Computed properties of Sc7Fe2Te2 (Imm2)

This crystal was derived from Sc7Ni2Te2 (Imm2; itself a constructed crystal) by replacing Ni by Fe.

Our DFT code relaxed the cell in PBEsol, with our DFT code's soft PAW datasets, plane waves to 420 eV, Gaussian smearing of 0.1 eV. That geometry also served for r2SCAN (VASP). A copy was also relaxed with the machine-learned potential PET-OMat-S.

Computing times, on virtual CPUs of a shared AMD EPYC server
Method | k-points | One run
PBEsol (our DFT code) | 9×9×9 | 1.7 min on 12 CPUs
r2SCAN (VASP) | 9×9×9 | not given
PET-OMat-S | n/a | under 1 s on 1 CPU
PBEsol+DMFT (w2dynamics) | 10×10×10 | not given
One run is the wall time to compute the 11-atom cell from scratch, at fixed geometry with those k-points, plus any analysis of its bands, orbitals and charges, which differs between methods. DMFT's k-points and times are for primitive cells, which can have fewer atoms, and one run covers its bands and all the iterations of its loop.

The density of states is a broadened average over interpolated bands, and can be 20% or more from the value at the Fermi level itself. The spins were started parallel, and another order may lie lower.

The crystal is orthorhombic (Imm2). Its primitive cell in extended XYZ format, in Å:
11
Lattice="3.6398 0 0 -1.8199 -4.2877 7.2039 1.8199 -4.2877 -7.2039" pbc="T T T"
Sc 0 -8.564 0
Sc 3.64 -4.999 -1.999
Sc 0 -4.999 1.999
Sc 3.64 -3.178 -4.526
Sc 0 -3.178 4.526
Sc 1.82 -2.028 2.186
Sc 1.82 -2.028 -2.186
Fe 1.82 -4.81 3.843
Fe 1.82 -4.81 -3.843
Te 0 -2.878 0
Te 1.82 -6.278 0

At 0 K, PET-OMat-S finds no imaginary vibration in a supercell of 22 atoms.

Property | PBEsol | PET-OMat-S | r2SCAN
Formation energy (eV/atom) | −0.528 | −0.498 | n/a
Spin moment per atom (μB) | 0.06 | n/a | 0.11
Volume per atom (Å³) | 20.44 | 21.44 | n/a
Bulk modulus (GPa) | n/a | 69 | n/a
Density of states within 0.4 eV of E_F (states/eV per atom) | 0.93 | n/a | 0.69

It has no band gap in PBEsol. OFR2 in the program VASP has no result, as it failed a test of convergence. Dynamical mean-field theory (PBEsol+DMFT in w2dynamics; U = 6.6 eV and J = 0.82 eV on Fe d; a static U of 2 eV on Te p) describes the paramagnet at 600 K. Such results depend on U and J, and some true Mott insulators stay metals. The paramagnet is a Fermi liquid. It has a mass enhancement of 1.1 and no large unscreened d moment.